Relaxed structures from a DFT study of AlMe2(OiPr) adsorbed on hydroxylated rutile SnO2(110), with 4.7 terminal OH and 4.7 bridging OH per nm²

They can include metastable forms and reference structures, such as a clean host or a free molecule. Learned potentials proposed many of the starting structures, and made any amorphous part.

A slab (AlC5H37O109Sn48), relaxed in r2SCAN+rVV10 with the first 90 atoms held:
200
Lattice="11.7086 0 0 4.0184 10.9974 0 0 0 39" pbc="T T F"
H 0.828 0.143 5.003
H 3.453 1.976 5.006
H 6.062 3.806 5
H 8.692 5.643 5.003
H 11.317 7.475 5.007
H 13.927 9.304 5.001
O 2.922 1.295 5.444
O 5.537 3.125 5.444
O 8.164 4.962 5.444
O 10.786 6.794 5.445
O 13.402 8.622 5.445
O 4.319 10.459 5.444
H 6.565 1.755 5.693
H 9.187 3.588 5.692
H 11.807 5.422 5.694
H 2.718 7.256 5.695
H 5.341 9.089 5.694
H 7.963 10.921 5.693
O 7.095 1.01 6.107
O 9.716 2.843 6.107
O 12.337 4.676 6.109
O 3.249 6.51 6.108
O 5.871 8.343 6.108
O 8.492 10.176 6.108
O 9.669 0.12 7.24
O 12.29 1.953 7.241
O 3.202 3.786 7.242
O 5.824 5.619 7.24
O 8.445 7.452 7.241
O 11.066 9.284 7.242
Sn 2.659 1.777 7.392
Sn 5.279 3.61 7.392
Sn 7.901 5.443 7.391
Sn 10.522 7.275 7.392
Sn 13.143 9.109 7.392
Sn 4.056 10.942 7.392
Sn 8.5 1.793 7.465
Sn 11.122 3.626 7.466
Sn 2.034 5.459 7.466
Sn 4.655 7.292 7.465
Sn 7.277 9.125 7.465
Sn 9.898 10.958 7.466
O 4.719 1.633 7.638
O 7.339 3.466 7.635
O 9.961 5.299 7.638
O 12.582 7.132 7.638
O 3.494 8.965 7.635
O 6.116 10.798 7.637
O 7.262 0.776 8.745
O 9.883 2.609 8.745
O 12.504 4.442 8.746
O 3.417 6.274 8.745
O 6.038 8.107 8.745
O 8.659 9.94 8.746
O 11.658 0.071 9.449
O 2.571 1.904 9.449
O 5.192 3.738 9.449
O 7.813 5.571 9.449
O 10.434 7.403 9.45
O 13.056 9.236 9.45
Sn 1.314 0.911 10.747
O 5.114 1.058 10.712
Sn 3.936 2.744 10.747
O 7.735 2.891 10.712
Sn 6.556 4.577 10.747
O 10.356 4.724 10.713
Sn 9.178 6.41 10.747
O 12.977 6.557 10.713
Sn 11.799 8.243 10.747
O 3.89 8.39 10.713
Sn 14.42 10.076 10.748
O 6.511 10.223 10.714
Sn 7.173 0.904 10.802
Sn 9.794 2.737 10.802
Sn 12.415 4.57 10.802
Sn 3.328 6.403 10.802
Sn 5.949 8.236 10.802
Sn 8.57 10.069 10.803
O 9.226 0.759 10.857
O 11.847 2.592 10.857
O 2.76 4.425 10.857
O 5.381 6.258 10.858
O 8.002 8.091 10.858
O 10.623 9.924 10.857
O 2.657 1.782 12.054
O 5.278 3.615 12.054
O 7.899 5.448 12.054
O 10.52 7.28 12.055
O 13.141 9.114 12.055
O 4.054 10.947 12.054
O 7.123 0.979 12.846
O 9.741 2.809 12.845
O 12.37 4.634 12.843
O 3.284 6.469 12.845
O 5.908 8.302 12.85
O 8.517 10.14 12.847
O 9.643 0.167 14.039
O 5.8 5.664 14.046
O 11.04 9.329 14.039
Sn 5.847 0.012 14.149
Sn 11.691 0.013 14.107
Sn 2.607 1.849 14.095
O 12.258 1.992 14.056
Sn 5.232 3.684 14.099
Sn 11.084 3.677 14.142
O 3.177 3.831 14.05
Sn 7.853 5.518 14.101
Sn 13.713 5.512 14.146
Sn 4.625 7.343 14.146
Sn 10.478 7.354 14.112
O 8.421 7.497 14.066
Sn 13.095 9.181 14.101
O 4.667 1.7 14.189
Sn 8.468 1.845 14.157
O 7.291 3.532 14.188
O 9.911 5.367 14.194
O 12.535 7.191 14.174
O 3.448 9.025 14.179
Sn 7.24 9.177 14.161
O 6.06 10.86 14.186
O 7.211 0.852 15.448
O 12.443 4.526 15.434
O 8.608 10.017 15.444
O 9.829 2.7 15.452
O 3.366 6.365 15.453
O 5.969 8.181 15.463
O 2.517 1.965 16.144
O 13.029 9.283 16.139
O 11.596 0.098 16.172
O 5.151 3.822 16.154
O 7.768 5.642 16.163
O 10.431 7.47 16.178
O 6.461 10.282 17.229
O 5.069 1.125 17.251
O 7.68 2.955 17.276
O 10.321 4.791 17.3
O 12.951 6.608 17.312
Sn 1.276 0.948 17.419
Sn 3.908 2.781 17.416
Sn 6.53 4.625 17.445
Sn 9.161 6.469 17.43
O 3.841 8.412 17.418
Sn 7.13 0.968 17.506
Sn 9.742 2.814 17.512
Sn 12.373 4.625 17.472
Sn 3.285 6.448 17.508
Sn 5.912 8.308 17.521
Sn 11.805 8.315 17.49
Sn 8.52 10.146 17.498
Sn 14.357 10.107 17.482
O 9.202 0.827 17.645
O 2.736 4.442 17.576
O 7.988 8.13 17.638
O 10.577 9.97 17.64
O 11.822 2.629 17.651
O 5.355 6.298 17.717
O 2.684 1.742 18.778
O 5.3 3.575 18.793
O 7.94 5.418 18.798
O 10.546 7.248 18.818
O 13.127 9.154 18.771
O 4.095 10.924 18.805
H 3.221 0.993 19.185
H 5.827 2.827 19.203
H 8.469 4.674 19.213
H 11.063 6.52 19.245
H 4.622 10.195 19.237
O 8.235 10.623 19.445
O 6.844 1.434 19.46
O 9.477 3.273 19.468
O 12.235 5.096 19.451
O 5.801 8.902 19.455
H 13.795 5.835 19.641
O 2.921 6.37 19.569
H 7.62 9.969 19.816
H 6.273 0.766 19.867
H 8.913 2.601 19.878
H 11.851 4.383 19.976
H 13.789 8.916 19.993
H 5.584 8.2 20.084
H 12.769 10.934 20.604
H 10.403 0.523 20.858
H 5.77 6.42 20.916
O 14.402 8.809 20.857
Al 3.244 7.061 21.215
C 9.548 0.045 21.339
C 5.147 6.881 21.693
C 13.967 9.707 21.928
H 5.668 7.775 22.05
H 9.188 0.695 22.139
H 12.595 6.476 22.111
C 13.625 6.287 22.431
H 13.103 9.233 22.406
H 4.279 10.242 22.428
H 2.03 5.2 22.5
H 5.176 6.174 22.53
C 15.104 9.828 22.919
H 3.66 8.863 23.356
H 13.713 6.667 23.455
H 14.813 10.494 23.732

A slab (AlC5H37O109Sn48), relaxed in r2SCAN+rVV10 with the first 90 atoms held:
200
Lattice="11.7086 0 0 4.0184 10.9974 0 0 0 39" pbc="T T F"
H 0.828 0.143 5.003
H 3.453 1.976 5.006
H 6.062 3.806 5
H 8.692 5.643 5.003
H 11.317 7.475 5.007
H 13.927 9.304 5.001
O 2.922 1.295 5.444
O 5.537 3.125 5.444
O 8.164 4.962 5.444
O 10.786 6.794 5.445
O 13.402 8.622 5.445
O 4.319 10.459 5.444
H 6.565 1.755 5.693
H 9.187 3.588 5.692
H 11.807 5.422 5.694
H 2.718 7.256 5.695
H 5.341 9.089 5.694
H 7.963 10.921 5.693
O 7.095 1.01 6.107
O 9.716 2.843 6.107
O 12.337 4.676 6.109
O 3.249 6.51 6.108
O 5.871 8.343 6.108
O 8.492 10.176 6.108
O 9.669 0.12 7.24
O 12.29 1.953 7.241
O 3.202 3.786 7.242
O 5.824 5.619 7.24
O 8.445 7.452 7.241
O 11.066 9.284 7.242
Sn 2.659 1.777 7.392
Sn 5.279 3.61 7.392
Sn 7.901 5.443 7.391
Sn 10.522 7.275 7.392
Sn 13.143 9.109 7.392
Sn 4.056 10.942 7.392
Sn 8.5 1.793 7.465
Sn 11.122 3.626 7.466
Sn 2.034 5.459 7.466
Sn 4.655 7.292 7.465
Sn 7.277 9.125 7.465
Sn 9.898 10.958 7.466
O 4.719 1.633 7.638
O 7.339 3.466 7.635
O 9.961 5.299 7.638
O 12.582 7.132 7.638
O 3.494 8.965 7.635
O 6.116 10.798 7.637
O 7.262 0.776 8.745
O 9.883 2.609 8.745
O 12.504 4.442 8.746
O 3.417 6.274 8.745
O 6.038 8.107 8.745
O 8.659 9.94 8.746
O 11.658 0.071 9.449
O 2.571 1.904 9.449
O 5.192 3.738 9.449
O 7.813 5.571 9.449
O 10.434 7.403 9.45
O 13.056 9.236 9.45
Sn 1.314 0.911 10.747
O 5.114 1.058 10.712
Sn 3.936 2.744 10.747
O 7.735 2.891 10.712
Sn 6.556 4.577 10.747
O 10.356 4.724 10.713
Sn 9.178 6.41 10.747
O 12.977 6.557 10.713
Sn 11.799 8.243 10.747
O 3.89 8.39 10.713
Sn 14.42 10.076 10.748
O 6.511 10.223 10.714
Sn 7.173 0.904 10.802
Sn 9.794 2.737 10.802
Sn 12.415 4.57 10.802
Sn 3.328 6.403 10.802
Sn 5.949 8.236 10.802
Sn 8.57 10.069 10.803
O 9.226 0.759 10.857
O 11.847 2.592 10.857
O 2.76 4.425 10.857
O 5.381 6.258 10.858
O 8.002 8.091 10.858
O 10.623 9.924 10.857
O 2.657 1.782 12.054
O 5.278 3.615 12.054
O 7.899 5.448 12.054
O 10.52 7.28 12.055
O 13.141 9.114 12.055
O 4.054 10.947 12.054
O 7.13 0.97 12.846
O 12.362 4.64 12.847
O 3.278 6.477 12.847
O 5.896 8.308 12.845
O 8.526 10.134 12.845
O 9.753 2.802 12.85
O 9.645 0.165 14.047
O 3.176 3.83 14.04
O 5.798 5.666 14.039
Sn 5.851 0.015 14.149
Sn 11.698 0.019 14.102
Sn 8.469 1.844 14.149
Sn 2.614 1.855 14.109
O 12.266 1.998 14.065
Sn 5.231 3.683 14.099
Sn 7.846 5.512 14.105
Sn 10.47 7.348 14.096
O 8.414 7.492 14.057
Sn 7.239 9.176 14.141
Sn 13.096 9.183 14.101
O 11.041 9.33 14.052
O 4.671 1.692 14.175
O 7.293 3.526 14.179
Sn 11.085 3.679 14.161
O 9.905 5.361 14.185
Sn 13.71 5.51 14.15
O 12.531 7.198 14.19
Sn 4.623 7.343 14.157
O 3.445 9.031 14.188
O 6.066 10.866 14.192
O 12.451 4.52 15.445
O 3.366 6.35 15.45
O 8.598 10.027 15.435
O 7.211 0.867 15.458
O 9.814 2.684 15.465
O 5.983 8.2 15.451
O 5.166 3.785 16.134
O 10.382 7.463 16.146
O 11.613 0.143 16.163
O 2.565 1.969 16.175
O 7.755 5.597 16.169
O 13.014 9.32 16.156
O 10.305 4.783 17.233
O 5.09 1.112 17.322
O 12.935 6.624 17.259
O 3.834 8.453 17.275
O 6.476 10.291 17.298
Sn 1.296 0.969 17.432
O 7.683 2.912 17.421
Sn 9.139 6.448 17.422
Sn 11.773 8.28 17.418
Sn 14.394 10.123 17.446
Sn 7.132 0.948 17.519
Sn 3.937 2.815 17.478
Sn 9.756 2.809 17.523
Sn 6.496 4.611 17.474
Sn 12.363 4.648 17.5
Sn 3.288 6.464 17.509
Sn 5.896 8.315 17.512
Sn 8.528 10.124 17.473
O 11.832 2.631 17.64
O 2.712 4.47 17.639
O 5.361 6.327 17.64
O 7.976 8.128 17.648
O 10.601 9.941 17.58
O 9.202 0.798 17.718
O 2.684 1.751 18.817
O 5.249 3.672 18.756
O 7.935 5.425 18.801
O 10.548 7.24 18.78
O 13.166 9.072 18.796
O 4.096 10.916 18.799
H 3.201 1.024 19.244
H 8.465 4.698 19.233
H 11.083 6.493 19.189
H 13.693 8.328 19.208
H 4.627 10.17 19.211
O 12.083 5.121 19.449
O 9.635 3.399 19.455
O 3.024 6.93 19.465
O 5.628 8.778 19.466
O 8.39 10.585 19.45
H 5.963 0.302 19.648
O 6.785 0.858 19.589
H 11.469 4.468 19.823
H 2.463 6.261 19.884
H 5.058 8.111 19.877
H 5.804 3.376 19.965
H 8.006 9.867 19.97
H 9.406 2.706 20.088
H 5.658 5.827 20.606
O 6.298 3.224 20.909
H 3.769 4.16 21.003
H 9.584 1.136 21.193
Al 6.99 1.548 21.266
H 7.18 5.662 21.497
C 6.099 5.544 21.565
C 8.864 1.622 21.864
C 5.721 4.118 21.907
H 4.726 0.531 22.046
C 4.221 3.906 21.966
H 9.257 2.613 22.112
H 3.979 2.871 22.205
H 5.718 6.223 22.33
C 5.747 0.585 22.436
H 10.098 10.55 22.594
H 3.782 4.551 22.729
H 8.918 1.042 22.792
H 6.181 3.824 22.856
H 5.684 1.039 23.431

A slab (AlC5H37O109Sn48), relaxed in r2SCAN+rVV10 with the first 90 atoms held:
200
Lattice="11.7086 0 0 4.0184 10.9974 0 0 0 39" pbc="T T F"
H 0.828 0.143 5.003
H 3.453 1.976 5.006
H 6.062 3.806 5
H 8.692 5.643 5.003
H 11.317 7.475 5.007
H 13.927 9.304 5.001
O 2.922 1.295 5.444
O 5.537 3.125 5.444
O 8.164 4.962 5.444
O 10.786 6.794 5.445
O 13.402 8.622 5.445
O 4.319 10.459 5.444
H 6.565 1.755 5.693
H 9.187 3.588 5.692
H 11.807 5.422 5.694
H 2.718 7.256 5.695
H 5.341 9.089 5.694
H 7.963 10.921 5.693
O 7.095 1.01 6.107
O 9.716 2.843 6.107
O 12.337 4.676 6.109
O 3.249 6.51 6.108
O 5.871 8.343 6.108
O 8.492 10.176 6.108
O 9.669 0.12 7.24
O 12.29 1.953 7.241
O 3.202 3.786 7.242
O 5.824 5.619 7.24
O 8.445 7.452 7.241
O 11.066 9.284 7.242
Sn 2.659 1.777 7.392
Sn 5.279 3.61 7.392
Sn 7.901 5.443 7.391
Sn 10.522 7.275 7.392
Sn 13.143 9.109 7.392
Sn 4.056 10.942 7.392
Sn 8.5 1.793 7.465
Sn 11.122 3.626 7.466
Sn 2.034 5.459 7.466
Sn 4.655 7.292 7.465
Sn 7.277 9.125 7.465
Sn 9.898 10.958 7.466
O 4.719 1.633 7.638
O 7.339 3.466 7.635
O 9.961 5.299 7.638
O 12.582 7.132 7.638
O 3.494 8.965 7.635
O 6.116 10.798 7.637
O 7.262 0.776 8.745
O 9.883 2.609 8.745
O 12.504 4.442 8.746
O 3.417 6.274 8.745
O 6.038 8.107 8.745
O 8.659 9.94 8.746
O 11.658 0.071 9.449
O 2.571 1.904 9.449
O 5.192 3.738 9.449
O 7.813 5.571 9.449
O 10.434 7.403 9.45
O 13.056 9.236 9.45
Sn 1.314 0.911 10.747
O 5.114 1.058 10.712
Sn 3.936 2.744 10.747
O 7.735 2.891 10.712
Sn 6.556 4.577 10.747
O 10.356 4.724 10.713
Sn 9.178 6.41 10.747
O 12.977 6.557 10.713
Sn 11.799 8.243 10.747
O 3.89 8.39 10.713
Sn 14.42 10.076 10.748
O 6.511 10.223 10.714
Sn 7.173 0.904 10.802
Sn 9.794 2.737 10.802
Sn 12.415 4.57 10.802
Sn 3.328 6.403 10.802
Sn 5.949 8.236 10.802
Sn 8.57 10.069 10.803
O 9.226 0.759 10.857
O 11.847 2.592 10.857
O 2.76 4.425 10.857
O 5.381 6.258 10.858
O 8.002 8.091 10.858
O 10.623 9.924 10.857
O 2.657 1.782 12.054
O 5.278 3.615 12.054
O 7.899 5.448 12.054
O 10.52 7.28 12.055
O 13.141 9.114 12.055
O 4.054 10.947 12.054
O 7.129 0.97 12.847
O 12.362 4.64 12.847
O 3.278 6.477 12.847
O 5.895 8.308 12.845
O 8.526 10.133 12.845
O 9.752 2.802 12.85
O 9.644 0.164 14.048
O 3.175 3.829 14.04
O 5.798 5.665 14.038
Sn 5.85 0.014 14.15
Sn 11.697 0.018 14.102
Sn 2.613 1.854 14.108
O 12.265 1.998 14.065
Sn 5.231 3.683 14.098
Sn 7.846 5.512 14.106
Sn 10.47 7.347 14.097
O 8.413 7.491 14.057
Sn 7.239 9.176 14.141
Sn 13.095 9.182 14.101
O 11.04 9.329 14.052
O 4.67 1.692 14.175
Sn 8.468 1.844 14.15
O 7.293 3.526 14.178
Sn 11.084 3.678 14.161
O 9.904 5.361 14.186
Sn 13.709 5.51 14.15
O 12.53 7.197 14.19
Sn 4.622 7.343 14.157
O 3.445 9.03 14.188
O 6.065 10.865 14.192
O 12.45 4.52 15.445
O 3.365 6.349 15.449
O 8.598 10.026 15.435
O 7.21 0.867 15.459
O 9.813 2.684 15.465
O 5.983 8.199 15.451
O 5.166 3.785 16.133
O 10.38 7.461 16.147
O 11.611 0.142 16.163
O 2.562 1.966 16.173
O 7.754 5.595 16.171
O 13.013 9.318 16.156
O 10.303 4.782 17.236
O 5.09 1.11 17.321
O 12.933 6.622 17.258
O 3.833 8.452 17.276
O 6.474 10.289 17.297
Sn 1.294 0.967 17.432
O 7.682 2.912 17.423
Sn 9.137 6.446 17.425
Sn 11.771 8.278 17.418
Sn 14.393 10.121 17.446
Sn 7.131 0.948 17.521
Sn 3.935 2.813 17.472
Sn 9.755 2.807 17.523
Sn 6.494 4.61 17.477
Sn 12.362 4.646 17.5
Sn 3.285 6.463 17.508
Sn 5.895 8.313 17.512
Sn 8.527 10.122 17.472
O 11.831 2.63 17.639
O 2.71 4.468 17.636
O 5.358 6.325 17.641
O 7.975 8.126 17.648
O 10.6 9.94 17.581
O 9.201 0.797 17.717
O 2.683 1.75 18.814
O 5.245 3.666 18.751
O 7.93 5.426 18.808
O 10.547 7.24 18.781
O 13.164 9.071 18.796
O 4.094 10.914 18.799
H 3.2 1.022 19.241
H 8.46 4.7 19.24
H 11.082 6.493 19.191
H 13.691 8.326 19.207
H 4.625 10.168 19.212
O 12.084 5.118 19.449
O 8.388 10.58 19.449
O 9.634 3.394 19.456
O 3.019 6.928 19.464
O 5.63 8.777 19.467
H 5.969 0.292 19.647
O 6.786 0.854 19.593
H 11.471 4.465 19.825
H 2.458 6.257 19.881
H 5.069 8.106 19.882
H 5.752 3.346 19.968
H 8 9.863 19.966
H 9.405 2.7 20.087
H 5.371 5.73 20.616
O 6.184 3.178 20.94
H 3.589 3.934 20.91
H 9.556 1.183 21.276
Al 6.953 1.534 21.282
C 5.789 5.471 21.592
H 6.862 5.661 21.575
C 8.815 1.695 21.903
C 4.012 3.701 21.891
C 5.494 4.019 21.911
H 4.744 0.383 22.041
H 3.833 2.647 22.107
H 9.178 2.711 22.088
H 5.328 6.118 22.341
C 5.756 0.496 22.437
H 3.49 4.3 22.639
H 10.168 10.483 22.597
H 8.868 1.182 22.87
H 5.924 3.752 22.882
H 5.661 0.945 23.432

A slab (AlC5H37O109Sn48), relaxed in r2SCAN+rVV10 with the first 90 atoms held:
200
Lattice="11.7086 0 0 4.0184 10.9974 0 0 0 39" pbc="T T F"
H 0.828 0.143 5.003
H 3.453 1.976 5.006
H 6.062 3.806 5
H 8.692 5.643 5.003
H 11.317 7.475 5.007
H 13.927 9.304 5.001
O 2.922 1.295 5.444
O 5.537 3.125 5.444
O 8.164 4.962 5.444
O 10.786 6.794 5.445
O 13.402 8.622 5.445
O 4.319 10.459 5.444
H 6.565 1.755 5.693
H 9.187 3.588 5.692
H 11.807 5.422 5.694
H 2.718 7.256 5.695
H 5.341 9.089 5.694
H 7.963 10.921 5.693
O 7.095 1.01 6.107
O 9.716 2.843 6.107
O 12.337 4.676 6.109
O 3.249 6.51 6.108
O 5.871 8.343 6.108
O 8.492 10.176 6.108
O 9.669 0.12 7.24
O 12.29 1.953 7.241
O 3.202 3.786 7.242
O 5.824 5.619 7.24
O 8.445 7.452 7.241
O 11.066 9.284 7.242
Sn 2.659 1.777 7.392
Sn 5.279 3.61 7.392
Sn 7.901 5.443 7.391
Sn 10.522 7.275 7.392
Sn 13.143 9.109 7.392
Sn 4.056 10.942 7.392
Sn 8.5 1.793 7.465
Sn 11.122 3.626 7.466
Sn 2.034 5.459 7.466
Sn 4.655 7.292 7.465
Sn 7.277 9.125 7.465
Sn 9.898 10.958 7.466
O 4.719 1.633 7.638
O 7.339 3.466 7.635
O 9.961 5.299 7.638
O 12.582 7.132 7.638
O 3.494 8.965 7.635
O 6.116 10.798 7.637
O 7.262 0.776 8.745
O 9.883 2.609 8.745
O 12.504 4.442 8.746
O 3.417 6.274 8.745
O 6.038 8.107 8.745
O 8.659 9.94 8.746
O 11.658 0.071 9.449
O 2.571 1.904 9.449
O 5.192 3.738 9.449
O 7.813 5.571 9.449
O 10.434 7.403 9.45
O 13.056 9.236 9.45
Sn 1.314 0.911 10.747
O 5.114 1.058 10.712
Sn 3.936 2.744 10.747
O 7.735 2.891 10.712
Sn 6.556 4.577 10.747
O 10.356 4.724 10.713
Sn 9.178 6.41 10.747
O 12.977 6.557 10.713
Sn 11.799 8.243 10.747
O 3.89 8.39 10.713
Sn 14.42 10.076 10.748
O 6.511 10.223 10.714
Sn 7.173 0.904 10.802
Sn 9.794 2.737 10.802
Sn 12.415 4.57 10.802
Sn 3.328 6.403 10.802
Sn 5.949 8.236 10.802
Sn 8.57 10.069 10.803
O 9.226 0.759 10.857
O 11.847 2.592 10.857
O 2.76 4.425 10.857
O 5.381 6.258 10.858
O 8.002 8.091 10.858
O 10.623 9.924 10.857
O 2.657 1.782 12.054
O 5.278 3.615 12.054
O 7.899 5.448 12.054
O 10.52 7.28 12.055
O 13.141 9.114 12.055
O 4.054 10.947 12.054
O 7.129 0.97 12.845
O 9.753 2.803 12.85
O 12.361 4.64 12.847
O 3.277 6.477 12.847
O 5.895 8.308 12.845
O 8.525 10.133 12.844
O 9.645 0.165 14.046
O 3.175 3.83 14.039
O 5.797 5.665 14.039
Sn 5.849 0.013 14.147
Sn 11.697 0.019 14.102
Sn 8.469 1.844 14.147
Sn 2.614 1.855 14.111
O 12.266 1.998 14.066
Sn 5.23 3.682 14.101
Sn 7.845 5.511 14.107
Sn 13.709 5.51 14.149
Sn 10.469 7.347 14.096
O 8.413 7.491 14.057
Sn 7.238 9.175 14.142
Sn 13.095 9.183 14.1
O 11.04 9.329 14.051
O 4.671 1.692 14.174
O 7.292 3.526 14.18
Sn 11.085 3.678 14.161
O 9.904 5.36 14.187
O 12.53 7.198 14.19
Sn 4.622 7.343 14.157
O 3.445 9.03 14.189
O 6.065 10.866 14.194
O 12.451 4.519 15.444
O 3.365 6.35 15.448
O 8.597 10.025 15.434
O 7.21 0.866 15.454
O 9.814 2.682 15.464
O 5.982 8.199 15.452
O 5.164 3.784 16.138
O 10.379 7.463 16.145
O 11.612 0.143 16.163
O 2.566 1.97 16.178
O 7.75 5.596 16.173
O 13.013 9.32 16.155
O 10.304 4.782 17.232
O 5.087 1.109 17.312
O 12.931 6.623 17.252
O 3.833 8.453 17.276
O 6.474 10.289 17.3
Sn 1.296 0.969 17.43
O 7.685 2.913 17.419
Sn 9.138 6.446 17.421
Sn 11.77 8.28 17.416
Sn 14.392 10.123 17.445
Sn 7.129 0.949 17.51
Sn 3.94 2.815 17.489
Sn 9.756 2.808 17.522
Sn 6.492 4.608 17.482
Sn 12.363 4.646 17.498
Sn 3.283 6.465 17.506
Sn 5.895 8.312 17.513
Sn 8.526 10.123 17.472
O 11.832 2.631 17.638
O 2.712 4.47 17.641
O 5.355 6.324 17.645
O 10.599 9.941 17.577
O 9.199 0.798 17.718
O 7.975 8.127 17.651
O 2.681 1.749 18.818
O 5.261 3.655 18.77
O 7.937 5.425 18.807
O 10.546 7.24 18.779
O 13.162 9.072 18.794
O 4.094 10.916 18.798
H 3.199 1.02 19.244
H 8.463 4.697 19.241
H 11.083 6.492 19.186
H 13.689 8.325 19.204
H 4.623 10.172 19.213
O 12.079 5.123 19.446
O 9.644 3.397 19.457
O 2.998 6.932 19.46
O 5.63 8.77 19.469
O 8.387 10.595 19.45
H 5.93 0.335 19.641
O 6.764 0.872 19.571
H 11.463 4.469 19.817
H 2.428 6.263 19.868
H 5.067 8.098 19.879
H 5.912 3.415 19.995
H 8.003 9.882 19.976
H 9.43 2.695 20.086
H 4.922 5.459 20.584
O 6.511 3.306 20.868
H 6.572 6.016 20.915
H 9.599 0.931 20.957
Al 7.069 1.56 21.223
C 5.69 5.543 21.353
C 8.968 1.402 21.721
C 6.045 4.193 21.936
H 4.706 0.951 22.088
H 9.476 2.308 22.064
H 5.306 6.187 22.147
C 5.733 0.767 22.419
H 5.154 3.723 22.368
H 8.047 4.696 22.533
H 9.872 10.677 22.478
H 8.999 0.712 22.573
C 7.139 4.28 22.976
H 5.807 1.137 23.447
H 7.375 3.304 23.405
H 6.82 4.933 23.789
